Relaxed structures from a DFT study of H2 adsorbed on bare monoclinic HfO2(-111)

They can include metastable forms and reference structures, such as a clean host or a free molecule. Learned potentials proposed many of the starting structures, and made any amorphous part.

A slab (H2Hf36O72), relaxed in r2SCAN+rVV10 with the first 36 atoms held:
110
Lattice="11.8704 0 0 -4.9449 11.0328 0 0 0 26" pbc="T T F"
O 7.925 3.174 5
O 2.319 6.852 5
O -3.286 10.529 5
O 10.59 0.415 5.448
O 4.985 4.093 5.448
O -0.62 7.771 5.448
O 4.385 0.5 5.553
O -1.22 4.177 5.553
O 5.045 7.855 5.553
O 8.164 0.628 5.949
Hf 9.442 2.306 5.904
O 2.559 4.306 5.949
Hf 3.837 5.984 5.904
O -3.046 7.983 5.949
Hf -1.768 9.662 5.904
O 1.771 1.988 6.135
O 8.036 5.665 6.135
O 2.431 9.343 6.135
Hf 3.791 2.556 6.16
Hf -1.815 6.234 6.16
Hf 4.451 9.911 6.16
Hf 6.25 0.095 6.445
Hf 0.579 0.316 6.425
Hf 0.645 3.773 6.445
Hf 6.844 3.994 6.425
Hf 6.91 7.45 6.445
Hf 1.239 7.671 6.425
O 5.826 2.099 6.943
O 0.221 5.776 6.943
O 6.486 9.454 6.943
O -0.571 2.208 7.154
O 5.695 5.886 7.154
O 0.089 9.564 7.154
O 8.513 3.061 7.492
O 2.908 6.738 7.492
O -2.697 10.416 7.492
O 3.736 2.894 8.132
O -1.868 6.569 8.131
O 4.398 10.249 8.13
O 6.636 0.182 8.496
O 1.033 3.859 8.498
O 7.297 7.537 8.496
O 0.226 0.263 8.734
O 6.49 3.941 8.734
O 0.885 7.617 8.734
Hf 5.483 2.026 9.037
Hf -0.118 5.7 9.032
Hf 6.146 9.378 9.032
O 4.213 0.43 9.196
O -1.391 4.108 9.196
O 4.873 7.786 9.193
Hf -0.286 2.24 9.274
Hf 5.978 5.917 9.274
Hf 0.373 9.595 9.272
Hf 8.539 3.539 9.5
Hf 2.934 7.217 9.499
Hf -2.671 10.894 9.5
O 9.644 1.67 9.577
O 4.039 5.349 9.581
O -1.568 9.025 9.576
Hf 8.371 0.077 9.739
Hf 2.771 3.752 9.749
Hf -2.839 7.432 9.741
O 1.761 1.839 10.045
O 8.027 5.516 10.042
O 2.421 9.195 10.038
O 7.222 1.918 10.275
O 1.616 5.594 10.279
O -3.991 9.272 10.278
O -1.09 6.561 10.645
O 5.175 10.237 10.645
O 4.513 2.879 10.651
O -0.26 2.721 11.282
O 6.008 6.409 11.279
O 0.4 10.074 11.281
O 8.828 3.57 11.619
O 3.215 7.255 11.617
O -2.388 10.922 11.618
O 8.031 0.003 11.829
O 2.43 3.681 11.843
O -3.178 7.358 11.832
Hf 1.408 1.784 12.348
Hf 7.607 2.006 12.325
Hf 7.673 5.463 12.344
Hf 2.001 5.688 12.328
Hf 2.069 9.142 12.347
Hf -3.603 9.361 12.329
O 0.215 0.114 12.633
Hf 4.462 3.222 12.638
O 6.481 3.793 12.606
Hf -1.144 6.9 12.615
O 0.875 7.471 12.637
Hf 5.122 10.579 12.614
O 5.697 1.474 12.838
O 0.088 5.153 12.835
O 6.356 8.831 12.841
Hf -1.19 3.473 12.87
Hf 5.073 7.155 12.866
Hf -0.531 10.826 12.868
O 9.471 1.601 13.224
O 3.862 5.298 13.222
O -1.739 8.957 13.225
O 3.264 1.67 13.326
O -2.341 5.362 13.327
O 3.927 9.042 13.326
O 0.327 2.602 13.774
O 6.582 6.268 13.774
O 0.987 9.958 13.774
H 5.012 3.77 14.992
H 4.823 3.048 15.086
